Relaxed structures from a DFT study of interstitial H near the interface of amorphous HfO2 on amorphous In2O3

They can include metastable forms and reference structures, such as a clean host or a free molecule. Learned potentials proposed many of the starting structures, and made any amorphous part.

A periodic cell (HHf80In104O316, charge -1), relaxed in HSE06:
501
Lattice="11 11 0 -11 11 0 0 0 26.2338" pbc="T T T"
O -0.132 20.485 0.013
O -1.574 6.997 0.105
O -0.112 9.461 0.069
Hf -3.302 8.059 0.232
Hf 7.709 8.129 0.248
Hf 5.413 5.586 0.284
O -5.217 9.397 0.3
O 5.812 9.489 0.259
O -1.479 18.185 0.313
Hf -5.394 5.446 0.374
O 0.02 15.599 0.375
O -0.064 4.521 0.542
O -9.935 11.801 0.542
O 1.104 11.908 0.502
O 3.911 17.428 0.492
O 3.724 6.522 0.623
In 9.795 11.19 0.616
In 1.826 16.705 0.553
In -1.066 11.268 0.68
O 7.711 11.869 0.744
In 1.673 5.748 0.827
O -3.192 11.789 0.772
O 2.726 3.632 0.975
O 2.728 14.707 0.975
O -8.26 9.691 1.086
O 2.786 9.745 1.12
In 0.8 2.796 1.294
In -6.796 8.277 1.348
In -5.189 11.286 1.444
In 5.701 11.357 1.385
In 0.784 13.967 1.417
In 4.283 8.356 1.479
O -4.405 6.966 1.596
O 6.379 7.237 1.635
O -7.162 12.235 1.617
O 3.786 12.32 1.587
O -2.367 9.215 1.687
O 8.63 9.338 1.707
O -1.075 1.919 1.861
O -1.061 13.063 1.881
In -0.257 19.315 1.9
In 7.936 13.739 2.046
In -3.034 13.872 2.021
O -5.46 15.656 2.038
O 1.562 18.264 2.044
In -0.35 8.454 2.056
O 1.406 7.417 2.235
O 5.535 15.594 2.167
In -8.844 11.146 2.448
In 2.115 11.219 2.443
H -1.278 6.636 2.475
O -4.859 13.05 2.599
O 6.098 12.983 2.68
In -6.772 14.068 2.678
In 4.174 14.078 2.724
O 1.161 4.883 2.896
O 0.118 10.513 2.911
O -2.708 15.764 2.904
O 1.013 15.805 2.907
O 0.236 21.175 3.065
O 1.394 1.971 3.22
O -2.849 4.473 3.225
O 5.573 10.18 3.2
O -6.755 7.592 3.342
In 7.402 9.193 3.342
O -5.178 10.202 3.306
O 1.43 13.047 3.274
In -0.866 5.227 3.412
In -4.45 16.884 3.396
In -4.447 5.924 3.471
O 4.154 7.602 3.451
In -3.23 9.242 3.55
In -0.855 16.331 3.608
In 2.367 17.472 3.777
O -0.878 18.443 3.751
In -0.65 1.4 3.88
In 2.342 6.516 3.868
In -0.673 12.456 3.902
O 8.306 12.846 4.104
O -2.725 13.042 4.087
O 3.553 4.485 4.173
O -1.022 8.485 4.167
O 3.492 15.55 4.194
O 7.24 7.512 4.409
O -3.702 7.525 4.492
O -8.303 10.565 4.495
O 2.545 10.587 4.515
O -0.529 3.425 4.613
In 1.623 3.621 4.598
In 6.317 11.934 4.584
In -4.632 11.996 4.568
O -6.599 12.992 4.65
O 4.327 13.031 4.663
In 1.578 14.655 4.673
In -6.711 9.081 4.833
O -0.556 14.435 4.765
In 4.088 9.098 4.913
In 0.609 9.595 5.021
O 7.778 10.349 5.009
In 0.809 20.57 5.022
O -3.162 10.539 5.134
In -2.702 3.6 5.343
O 2.265 19.054 5.267
O 2.148 8.1 5.373
O -4.575 16.006 5.388
O -4.583 5.042 5.459
O -1.623 5.533 5.492
O 1.369 5.57 5.592
In -2.667 14.557 5.568
O 1.281 16.617 5.585
In -2.029 18.521 5.614
O -0.275 0.456 5.67
O -0.31 11.5 5.715
O -1.768 16.486 5.652
In -1.955 7.524 5.815
In -6.194 14.73 5.808
In 4.801 14.749 5.814
O 5.015 10.703 6.145
In -7.79 11.883 6.125
In 3.154 11.909 6.126
O -5.949 10.691 6.22
O 6.705 13.408 6.174
O -4.295 13.401 6.254
O 1.815 2.532 6.359
O 1.813 13.584 6.443
O -0.643 19.904 6.438
O -6.363 7.935 6.622
In 8.997 10.567 6.627
O 4.604 7.941 6.654
O -0.616 8.971 6.745
In -1.99 10.594 6.776
In -0.206 4.933 6.934
In 2.626 6.76 7.039
In -0.234 15.977 7.005
In 2.624 17.753 6.981
In 6.021 6.354 7.114
O 7.585 7.848 7.143
O 4.189 5.229 7.228
In -4.991 6.362 7.164
O -3.43 7.872 7.222
O 4.167 16.232 7.234
O -1.319 3.146 7.391
In 0.342 1.595 7.507
O -6.802 13.373 7.459
O 4.215 13.383 7.453
O -1.354 14.153 7.45
O -9.115 10.93 7.626
In 0.338 12.618 7.558
O 1.894 10.966 7.661
In -5.307 9.362 7.895
In 5.715 9.371 7.86
In -5.013 12.385 7.896
In 6.011 12.416 7.855
O 7.395 10.792 8.035
O 1.548 5.017 8.146
O -0.986 6.412 8.22
O -3.617 10.78 8.154
O 1.559 16.036 8.152
O -0.936 17.456 8.305
O 10.116 11.123 8.361
O -0.881 11.203 8.484
In 2.977 14.648 8.545
O 1.664 18.713 8.536
In 2.978 3.646 8.55
O -3.726 5.174 8.63
O 1.665 7.693 8.61
In 0.403 9.34 8.625
O -3.723 16.165 8.604
In 0.39 20.319 8.571
O -6.303 10.991 9.044
O 4.724 10.998 8.994
In -2.737 7.195 9.104
O -5.082 7.695 9.129
O 5.965 7.704 9.093
In -2.738 18.194 9.058
O 1.503 2.197 9.35
In -2.283 3.538 9.308
O 1.525 13.211 9.39
In -2.292 14.521 9.366
In -8.338 11.387 9.616
In 2.685 11.396 9.617
O -4.39 13.399 9.618
O 6.634 13.401 9.585
In 0.63 6.099 9.662
O -1.424 8.877 9.723
In 0.677 17.094 9.697
O -1.425 19.884 9.666
O -0.578 4.412 10.039
In -2.39 10.824 10.04
In 8.63 10.82 9.97
O -0.558 15.394 10.024
O 4.056 4.232 10.168
O 4.056 15.216 10.178
In -4.956 15.494 10.173
In 6.043 15.484 10.193
O -9.617 9.987 10.424
O 1.404 10.005 10.453
O -1.675 1.837 10.592
O -1.685 12.838 10.663
O 6.701 10.023 10.808
In 5.616 11.821 10.842
O -4.338 10.022 10.895
In -5.422 11.836 10.891
In 0.361 2.912 11.084
In 5.686 8.021 11.144
In 0.366 13.921 11.106
O -3.072 7.318 11.184
In -5.335 8.014 11.183
O -3.063 18.324 11.155
O -3.173 4.265 11.314
O -7.433 7.437 11.281
O 3.587 7.445 11.261
O 3.65 12.135 11.339
O -7.397 12.174 11.347
O -3.177 15.275 11.32
O 0.464 7.158 11.427
O 0.461 18.174 11.43
O 1.683 4.723 11.559
O 1.671 15.758 11.556
O -5.265 5.908 11.731
O 5.741 5.923 11.706
In -1.303 8.279 11.82
In -1.305 19.29 11.785
In 3.663 5.431 11.945
In 2.004 8.595 11.851
In 1.993 19.613 11.857
O 9.052 10.305 12.036
In 3.656 16.423 11.959
O -1.962 10.291 12.089
In -2.714 13.606 12.447
In 8.294 13.592 12.418
O -4.251 12.201 12.508
O 6.76 12.187 12.479
O 0.957 1.609 12.723
In -3.324 5.875 12.724
O 0.984 12.618 12.734
In -3.335 16.901 12.715
O -0.76 3.691 12.877
In 0.232 5.518 12.923
O -0.759 14.697 12.887
In 0.222 16.528 12.944
In 3.07 13.206 13.036
In -7.965 13.263 13.053
O -6.551 14.721 13.108
O 4.425 14.71 13.118
O -5.184 8.686 13.202
O 5.828 8.708 13.159
In -3.816 10.261 13.219
In 7.212 10.265 13.205
O 0.204 9.063 13.287
In -0.485 11.017 13.312
In 10.493 11.008 13.322
O 0.196 20.066 13.274
O -1.487 6.792 13.384
O -1.501 17.809 13.375
O -7.902 9.111 13.54
O 3.108 9.085 13.543
O -1.711 12.576 14.015
O 9.274 12.575 14.005
O 3.977 6.102 14.148
O 1.615 3.927 14.236
O -3.795 14.478 14.182
O 7.187 14.456 14.165
O 3.986 17.095 14.172
O 1.583 14.963 14.254
Hf 0.124 2.672 14.595
O -4.241 5.991 14.567
O 8.739 9.317 14.649
O -7.348 12.035 14.604
O 3.65 12.005 14.607
Hf 0.13 13.669 14.611
O -4.28 17.016 14.553
O 0.789 6.438 14.716
Hf -6.511 8.112 14.717
Hf 4.524 8.107 14.693
O -2.269 9.255 14.701
O 0.781 17.467 14.726
In 2.25 10.421 14.841
In -8.753 10.459 14.827
Hf -5.592 15.327 14.793
Hf 5.403 15.329 14.796
O 0.512 0.573 15.123
Hf -0.552 8.029 15.122
O -4.091 11.351 15.146
O 6.898 11.357 15.141
O 0.523 11.548 15.119
Hf -0.566 19.047 15.104
Hf 2.44 5.519 15.51
Hf 2.423 16.513 15.518
Hf -3.055 13.211 15.616
Hf 7.94 13.209 15.607
O -1.321 3.635 15.654
O 1.206 8.824 15.729
O -1.315 14.635 15.666
O 1.179 19.873 15.713
O -4.876 8.387 15.848
O 6.185 8.419 15.806
O 3.609 3.881 15.931
O 3.601 14.875 15.934
O -7.15 9.777 16.071
O 3.874 9.755 16.07
Hf -6.07 11.633 16.196
Hf 4.933 11.624 16.196
O -1.748 6.536 16.268
O 3.352 7.2 16.315
O -5.094 13.603 16.26
O 5.903 13.604 16.26
O -1.785 17.527 16.254
O 3.299 18.213 16.318
Hf -3.844 6.84 16.425
Hf -3.85 17.835 16.433
Hf -2.896 10.083 16.484
Hf 8.075 10.067 16.47
O 0.897 2.471 16.604
O -1.847 11.841 16.587
O 9.145 11.82 16.585
O 0.9 13.436 16.606
O -5.29 5.361 16.686
O -5.284 16.357 16.688
O -0.929 9.402 16.913
O -0.993 20.31 16.882
Hf -1.604 4.743 17.288
Hf -1.613 15.744 17.293
Hf 0.092 0.803 17.401
O 1.758 5.077 17.366
Hf 2.287 8.522 17.395
Hf 0.099 11.751 17.399
O 1.731 16.057 17.362
Hf 2.236 19.542 17.38
O -2.965 3.238 17.464
O -4.74 10.723 17.468
O 6.254 10.708 17.471
O -2.966 14.239 17.473
Hf 2.579 3.146 17.643
O -7.34 12.171 17.625
O 3.669 12.168 17.624
Hf 2.575 14.127 17.639
O -3.157 8.379 17.733
O 7.796 8.369 17.76
O -9.511 10.432 17.886
O 1.546 10.413 17.874
Hf -4.759 14.995 17.998
Hf 6.236 14.989 17.984
O 0.673 7.495 18.142
O 0.645 18.49 18.135
O -3.354 5.619 18.225
O -3.361 16.62 18.25
O -6.593 14.439 18.558
O 4.403 14.434 18.555
O -0.38 4.449 18.778
Hf -1.072 8.62 18.815
O -2.511 10.368 18.82
O 8.487 10.366 18.822
O -0.395 15.447 18.786
Hf -1.11 19.607 18.81
O 1.507 1.692 18.948
O -0.9 12.532 19.04
O 1.511 12.666 18.951
O -0.907 1.551 19.052
Hf -4.424 9.671 19.109
Hf 6.576 9.665 19.122
O 3.195 9.039 19.209
O -7.833 9.063 19.173
O -5.162 7.841 19.347
Hf 1.216 5.83 19.37
O 5.84 7.839 19.443
Hf 2.935 11.145 19.377
Hf -8.078 11.161 19.374
Hf 1.201 16.821 19.362
O 3.124 17.304 19.549
O 2.141 3.901 19.631
O 3.143 6.295 19.588
O 2.135 14.892 19.621
O -1.946 7.19 19.89
O -6.03 10.704 19.916
O 4.986 10.728 19.908
O -1.975 18.191 19.913
Hf 0.251 2.93 20.139
Hf 0.249 13.913 20.125
O 6.139 15.446 20.068
O -4.867 15.459 20.085
Hf -3.855 6.393 20.199
O -0.488 9.878 20.258
Hf -3.87 17.383 20.252
O -0.511 20.879 20.25
Hf -2.043 11.569 20.433
Hf 8.963 11.573 20.445
Hf -6.979 7.688 20.485
Hf -6.892 14.639 20.531
Hf 4.101 14.638 20.523
Hf 4.02 7.671 20.56
O -3.778 12.772 20.608
O 7.229 12.773 20.616
O 0.475 18.4 20.649
O 0.515 7.407 20.658
O -7.33 12.679 20.793
O 3.663 12.679 20.795
O -3.804 10.218 21.051
O 7.205 10.215 21.063
O 0.286 4.894 21.175
O -9.08 10.741 21.211
O 1.947 10.705 21.215
O 0.292 15.885 21.179
O -2.573 5.111 21.253
O -1.392 13.441 21.34
O -2.565 16.105 21.299
O -1.386 2.451 21.356
O -5.529 6.65 21.458
Hf -5.353 11.74 21.546
Hf 5.648 11.75 21.546
O 5.459 6.636 21.573
Hf 0.831 20.085 21.724
Hf -1.104 6.506 21.831
Hf 0.86 9.059 21.769
Hf 7.44 14.482 21.827
Hf -1.103 17.511 21.845
Hf -3.542 14.456 21.851
O 1.106 2.466 22.009
O 3.216 4.682 21.973
O -3.208 7.566 21.986
O 1.102 13.438 21.983
O 3.193 15.682 21.962
O -3.199 18.548 22.029
O 2.76 19.065 22.013
O 2.786 8.028 22.106
O -5.605 13.823 22.136
O 5.378 13.82 22.135
O -1.668 11.082 22.376
O 9.341 11.095 22.394
O -0.985 8.491 22.642
O -6.731 10.913 22.742
O 4.276 10.898 22.725
O -1 19.492 22.653
Hf 2.504 12.044 22.8
Hf -8.504 12.056 22.821
Hf -2.951 9.522 22.891
Hf 8.041 9.537 22.898
Hf 1.317 4.439 23.018
Hf 1.324 15.414 23.003
O -4.569 4.775 23.156
O 0.668 6.438 23.193
O -4.528 15.758 23.199
O 0.647 17.433 23.192
Hf -0.76 1.782 23.304
Hf -4.561 6.798 23.348
Hf -0.743 12.73 23.276
Hf 6.501 6.771 23.43
O -4.208 11.279 23.517
O 6.789 11.292 23.522
O -2.772 13.698 23.507
O 8.207 13.752 23.503
O -4.856 8.822 23.614
O 6.156 8.807 23.646
Hf -6.561 15.37 23.624
Hf 4.422 15.395 23.619
O -1.763 6.208 23.835
O 0.848 11.532 23.786
O -10.162 11.593 23.84
O -7.935 13.771 23.824
O 2.985 13.812 23.81
O 1.131 20.02 23.811
O 1.143 8.973 23.883
O -1.774 17.239 23.933
O 4.51 17.44 23.874
O -0.23 14.603 23.989
Hf 2.597 18.302 23.977
O -0.223 3.637 24.057
O 4.61 6.392 24.145
Hf 2.599 7.261 24.093
O 2.538 5.183 24.44
O 2.498 16.216 24.48
Hf -5.967 10.276 24.552
Hf 5.025 10.28 24.553
Hf -0.557 7.823 24.691
Hf -0.539 18.843 24.701
O -2.435 8.963 24.795
O 8.562 8.977 24.816
O -7.501 8.904 24.9
O 3.495 8.912 24.945
O -7.825 11.422 24.882
O 3.164 11.433 24.85
O -1.575 12.048 25.021
O 9.349 12.103 25.027
Hf -3.494 12.682 25.124
Hf 7.431 12.777 25.101
In -1.567 15.668 25.304
In -1.584 4.794 25.386
O -4.191 6.542 25.36
Hf -9.236 10.113 25.524
O -6.002 14.885 25.525
O 4.997 14.863 25.49
O -4.096 17.526 25.469
O 1.212 7.216 25.638
Hf 1.773 10.125 25.553
O -5.449 12.064 25.629
O 5.493 12.123 25.578
O 1.267 18.345 25.59
In -7.361 13.214 25.896
In 3.539 13.248 25.87
O -3.144 3.59 26.212
O -3.055 14.474 26.153
